Computed properties of FeZnPb2O6 (R3)

FeZnPb2O6 was derived from FeZnSn2O6 (R3; itself a constructed crystal) by replacing Sn by Pb.

The geometry is from r2SCAN (VASP, 520 eV cutoff) under symmetry constraints. Values from PBEsol (GPAW) and the machine-learned potential PET-OMat-S follow a separate relaxation.

Computing times, on virtual CPUs of a shared Intel Xeon server
Method | k-points | One run
r2SCAN (VASP) | 7×7×7 | not given
r2SCAN (GPAW) | 7×7×7 | 9.1 min on 8 CPUs
PBEsol (GPAW) | 7×7×7 | 3 min on 8 CPUs
TASK (VASP) | 7×7×7 | not given
HSE06 (VASP) | 4×4×4 | not given
PET-OMat-S | n/a | under 1 s on 1 CPU
PBEsol+DMFT (w2dynamics) | 8×8×8 | not given
One run is the wall time to compute the 10-atom cell from scratch, at fixed geometry with those k-points, plus any analysis of its bands, orbitals and charges, which differs between methods. DMFT's k-points and times are for primitive cells, which can have fewer atoms, and one run covers its bands and all the iterations of its loop.

The spins were started parallel, and another order may lie lower.

The crystal is trigonal (R3). Its primitive cell in JSON:
{"lattice_angstrom": [[2.7384, 1.581, 4.8284], [-2.7384, 1.581, 4.8284], [0.0, -3.162, 4.8284]], "species": ["O", "O", "O", "O", "O", "O", "Fe", "Zn", "Pb", "Pb"], "fractional": [[0.3246, 0.8918, 0.6465], [0.8918, 0.6465, 0.3246], [0.6465, 0.3246, 0.8918], [0.8108, 0.0883, 0.4342], [0.0883, 0.4342, 0.8108], [0.4342, 0.8108, 0.0883], [0.7178, 0.7178, 0.7178], [0.0097, 0.0097, 0.0097], [0.5042, 0.5042, 0.5042], [0.2316, 0.2316, 0.2316]]}

Property | Method and value
Formation energy (eV/atom) | r2SCAN gives −1.238, PBEsol gives −1.055
Spin moment per atom (μB) | r2SCAN gives 0.41, PBEsol gives 0.41
Volume per atom (Å³) | r2SCAN gives 12.54, PBEsol gives 12.39, PET-OMat-S gives 13.04
Bulk modulus (GPa) | PET-OMat-S gives 122

It has no band gap in r2SCAN, and the states at the Fermi level are mainly O p, Fe d and Pb s. Dynamical mean-field theory (PBEsol+DMFT in w2dynamics; U = 7.2 eV and J = 0.82 eV on Fe d; a static U of 8 eV on O p) describes the paramagnet at 600 K. Such results depend on U and J, and some true Mott insulators stay metals. The paramagnet is a metal whose carriers scatter off the localised d electrons of Fe, so no mass enhancement is given. It has unscreened d moments of up to 4.6 μB.

At 0 K, PET-OMat-S finds it unstable, with imaginary vibration in a supercell of 80 atoms (down to 189i cm⁻¹).